Relaxed surfaces of NbON (Pbca)

Miller indices refer to the conventional cell with roughly a = 9.8 Å, b = 5.0 Å, c = 5.2 Å. A slab's termination, or an adsorbate's site, needn't be the most stable one. Unless it was free, the lattice is the bulk crystal's, which may come from another functional.

A (100) slab (16 N, 16 Nb and 16 O atoms), relaxed in r2SCAN+rVV10:
48
Lattice="5.0303 0 0 0 5.1542 0 0 0 33.7702" pbc="T T F"
O 1.108 0.265 7.424
O 1.407 2.842 7.424
Nb 0.364 1.767 8.56
Nb 2.151 4.344 8.56
N 3.746 0.364 9.158
N 3.799 2.942 9.158
N 1.284 0.481 9.911
N 1.231 3.058 9.911
Nb 2.795 1.693 10.529
Nb 4.75 4.271 10.529
O 4.162 0.85 11.65
O 3.383 3.427 11.65
O 1.663 1.708 12.303
O 0.853 4.286 12.303
Nb 0.248 0.852 13.42
Nb 2.267 3.429 13.42
N 3.808 2.138 14.13
N 3.738 4.715 14.13
N 1.291 2.143 14.735
N 1.224 4.72 14.735
Nb 2.755 0.853 15.444
Nb 4.79 3.43 15.444
O 4.179 1.704 16.569
O 3.366 4.281 16.569
O 1.664 0.873 17.201
O 0.851 3.45 17.201
Nb 0.24 1.724 18.326
Nb 2.275 4.301 18.326
N 3.807 0.434 19.035
N 3.739 3.012 19.035
N 1.293 0.439 19.641
N 1.223 3.016 19.641
Nb 2.763 1.725 20.35
Nb 4.783 4.303 20.35
O 4.178 0.869 21.467
O 3.368 3.446 21.467
O 1.647 1.727 22.12
O 0.868 4.304 22.12
Nb 0.28 0.884 23.241
Nb 2.235 3.461 23.241
N 3.799 2.096 23.859
N 3.746 4.673 23.859
N 1.231 2.213 24.613
N 1.284 4.79 24.613
Nb 2.88 0.81 25.21
Nb 4.666 3.387 25.21
O 3.623 2.312 26.347
O 3.922 4.889 26.347

A (211) slab (32 N, 32 Nb and 32 O atoms), relaxed in r2SCAN+rVV10:
96
Lattice="7.2021 0 0 -0.1751 12.169 0 0 0 26.021" pbc="T T F"
O 1.787 3.264 7.508
O 2.236 10.323 7.478
N 4.123 0.484 7.602
N 0.582 0.688 7.737
N 1.329 6.194 8.017
O -0.119 8.978 7.966
Nb 2.411 1.556 8.167
O 4.376 2.815 8.188
N 4.921 6.411 8.212
Nb 5.832 1.281 8.412
Nb 0.65 10.919 8.421
O 6.673 3.167 8.689
Nb 6.85 7.253 8.655
Nb 3.73 10.921 8.656
Nb 3.013 6.914 8.927
N 5.82 11.359 8.912
Nb 1.183 4.355 9.023
Nb 5.05 4.484 8.993
O 3.68 8.838 9.188
N 2.217 11.962 9.387
N 3.087 4.98 9.499
O 2.006 2.413 9.848
N 6.718 5.406 9.817
O 1.256 7.673 9.985
O 5.519 1.259 10.315
O 6.014 8.113 10.306
N 0.547 10.389 10.405
N 4.088 10.843 10.759
N 4.88 3.927 10.934
O 3.651 6.94 10.89
Nb 6.094 11.499 10.982
N 1.327 4.35 11.232
Nb 4.366 8.833 11.236
O 0.695 0.513 11.399
Nb 2.172 11.323 11.379
Nb 3.207 5.054 11.602
Nb 0.452 8.59 11.553
O 3.166 1.007 11.779
Nb 1.486 2.352 11.848
Nb 6.576 4.869 11.778
N 2.387 9.297 11.872
Nb 4.762 2.185 12.092
O 0.022 6.748 12.239
N 5.993 9.778 12.158
N 6.743 2.846 12.354
O 5.553 0.299 12.672
N 3.126 3.313 12.756
O 4.915 5.501 12.847
O 2.462 6.057 13.174
N 4.251 8.246 13.265
O 1.824 11.26 13.349
N 0.634 8.712 13.667
O 0.153 4.81 13.782
N 1.384 1.78 13.863
Nb 2.615 9.374 13.929
N 4.99 2.261 14.149
Nb 0.801 6.689 14.243
Nb 5.891 9.206 14.173
O 4.211 10.551 14.242
Nb 4.17 6.505 14.419
Nb 6.925 2.968 14.468
Nb 5.205 0.235 14.642
O 6.682 11.045 14.622
Nb 3.011 2.726 14.785
N 6.051 7.208 14.789
Nb 1.283 0.059 15.039
O 3.726 4.619 15.131
N 2.497 7.632 15.087
N 3.289 0.715 15.262
N 6.83 1.169 15.616
O 1.363 3.445 15.715
O 1.858 10.299 15.706
O 6.121 3.885 16.036
N 0.659 6.152 16.204
O 5.371 9.145 16.173
N 4.29 6.578 16.522
N 4.985 11.765 16.635
O 3.698 2.72 16.833
Nb 2.327 7.075 17.028
Nb 6.194 7.203 16.998
N 1.557 0.199 17.109
Nb 4.364 4.644 17.094
O 0.704 8.391 17.332
Nb 3.647 0.637 17.365
Nb 0.527 4.306 17.366
Nb 6.727 0.639 17.6
Nb 1.545 10.277 17.609
N 2.457 5.148 17.809
O 3.001 8.744 17.833
Nb 4.966 10.003 17.854
N 6.048 5.364 18.004
O 0.294 2.581 18.055
N 6.795 10.87 18.284
N 3.254 11.074 18.419
O 5.141 1.236 18.543
O 5.59 8.294 18.513

A (111) slab (32 N, 32 Nb and 32 O atoms), relaxed in r2SCAN+rVV10:
96
Lattice="7.2021 0 0 3.5135 10.4502 0 0 0 27.8917" pbc="T T F"
N 5.003 5.692 7.37
N 8.629 5.908 7.489
O 5.533 2.807 7.65
O 7.283 8.461 7.803
Nb 3.328 6.675 7.963
Nb 6.772 6.701 8.043
O 0.891 2.559 8.416
N 0.723 0.186 8.529
N 4.319 0.547 8.565
Nb 6.196 1.329 8.804
Nb 4.952 4.203 8.795
Nb 1.507 4.331 8.807
O 4.934 7.696 8.824
O 9.769 8.323 8.753
O 3.197 3.06 8.898
Nb 2.408 1.174 9.092
N 6.798 4.943 9.161
N 3.217 5.488 9.359
Nb 8.023 9.224 9.601
O 7.44 7.217 9.911
Nb 4.176 9.163 9.918
N 6.123 9.821 10.137
O 5.816 2.589 10.17
N 9.627 10.29 10.312
N 8.637 4.387 10.822
O 2.024 1.671 10.954
N 5.015 4.829 10.967
Nb 6.917 5.615 11.13
O 3.692 7.431 11.229
Nb 3.087 5.536 11.454
N 7.917 9.193 11.83
N 4.333 9.737 11.984
Nb 2.787 0.007 12.138
O 4.427 1.231 12.091
Nb 5.192 3.106 12.106
O 8.599 6.404 12.244
O 6.16 7.05 12.29
O 6.871 1.771 12.406
Nb 1.281 2.983 12.401
Nb 9.587 10.335 12.395
N 3.247 3.724 12.517
N 6.848 4.258 12.692
Nb 4.513 7.952 13.088
O 3.891 6.009 13.299
Nb 7.825 7.855 13.39
O 2.091 1.383 13.506
N 9.774 8.582 13.524
N 6.144 9.108 13.709
N 5.097 3.112 14.183
O 5.637 0.386 14.385
N 1.466 3.638 14.367
Nb 3.415 4.364 14.502
O 7.35 6.21 14.593
Nb 6.728 4.268 14.803
N 4.393 7.962 15.2
N 7.993 8.495 15.374
Nb 1.654 1.885 15.496
Nb 9.96 9.237 15.491
O 4.37 10.449 15.486
O 5.081 5.169 15.602
O 2.642 5.815 15.647
O 3.3 0.538 15.8
Nb 4.94 1.762 15.754
Nb 6.049 9.114 15.786
N 6.908 2.483 15.908
N 3.324 3.026 16.061
Nb 8.154 6.684 16.438
O 7.549 4.788 16.663
Nb 4.324 6.605 16.762
O 5.704 0.098 16.938
N 6.226 7.391 16.925
N 9.806 7.833 17.069
N 1.614 1.93 17.58
O 5.425 9.63 17.721
N 5.118 2.399 17.755
Nb 7.065 3.056 17.974
O 3.801 5.002 17.98
Nb 3.217 2.995 18.291
N 8.024 6.732 18.533
N 4.443 7.276 18.73
Nb 5.319 0.595 18.799
O 8.044 9.159 18.993
Nb 1.531 0.44 19.088
O 1.472 3.896 19.139
O 6.307 4.523 19.068
Nb 9.734 7.889 19.084
Nb 6.289 8.017 19.097
N 3.408 1.223 19.327
N 7.004 1.583 19.363
O 10.35 9.66 19.475
Nb 4.469 5.519 19.848
Nb 7.913 5.544 19.929
O 3.958 3.759 20.089
O 5.708 9.412 20.242
N 2.612 6.311 20.403
N 6.237 6.527 20.522

A (011) slab (24 N, 24 Nb and 24 O atoms), relaxed in r2SCAN+rVV10:
72
Lattice="7.2021 0 0 0 9.8105 0 0 0 26.2179" pbc="T T F"
O 0.173 0.17 7.483
N 5.15 7.24 7.865
O 3.032 0.304 8.003
N 1.496 7.393 8.047
Nb 3.494 8.28 8.17
Nb 6.854 8.303 8.271
Nb 0.713 1.326 8.991
N 6.12 2.138 9.006
O 5.161 9.432 8.984
N 2.452 2.41 9.138
O 5.467 4.693 9.21
Nb 4.279 1.341 9.338
Nb 1.572 6.393 9.805
N 3.311 7.64 9.918
O 0.585 9.479 9.904
O 0.826 4.607 10.001
Nb 5.006 6.308 9.966
N 6.836 7.173 9.956
O 3.168 5.216 10.372
Nb 6.231 3.518 10.681
Nb 2.404 3.405 10.838
N 4.382 2.725 10.875
O 3.694 0.329 10.996
N 0.628 2.285 10.962
O 5.794 5.262 11.609
Nb 6.949 8.423 11.634
N 1.501 7.183 11.661
N 5.012 7.648 11.74
Nb 3.123 8.433 11.923
O 6.194 0.369 12.04
O 1.422 9.558 12.42
Nb 4.469 1.46 12.625
N 2.575 2.26 12.635
O 1.853 4.667 12.748
N 6.084 2.741 12.761
Nb 0.621 1.504 12.856
Nb 5.174 6.409 13.361
N 6.914 7.646 13.456
O 3.943 9.572 13.47
Nb 1.327 6.366 13.593
N 3.22 7.165 13.583
O 4.373 4.652 13.798
O 6.804 5.274 14.178
Nb 2.673 3.527 14.295
N 0.784 2.743 14.478
O 0.001 0.356 14.609
N 4.295 2.278 14.557
Nb 6.049 3.518 14.584
O 2.102 5.235 15.222
N 5.168 7.191 15.256
N 1.414 7.63 15.343
Nb 3.392 8.31 15.38
Nb 6.767 8.424 15.537
O 2.627 0.311 15.846
O 4.97 9.512 16.217
Nb 0.79 1.403 16.252
N 6.161 2.268 16.262
N 2.484 2.735 16.3
O 5.211 4.574 16.314
Nb 4.223 1.488 16.413
Nb 1.517 6.246 16.88
O 0.328 9.598 17.008
N 3.344 7.315 17.08
O 0.634 4.527 17.234
Nb 5.082 6.231 17.227
N 6.878 7.043 17.212
Nb 6.144 3.398 17.947
Nb 2.302 3.375 18.048
N 4.3 2.488 18.171
O 2.764 5.209 18.215
N 0.646 2.335 18.353
O 5.623 5.075 18.735
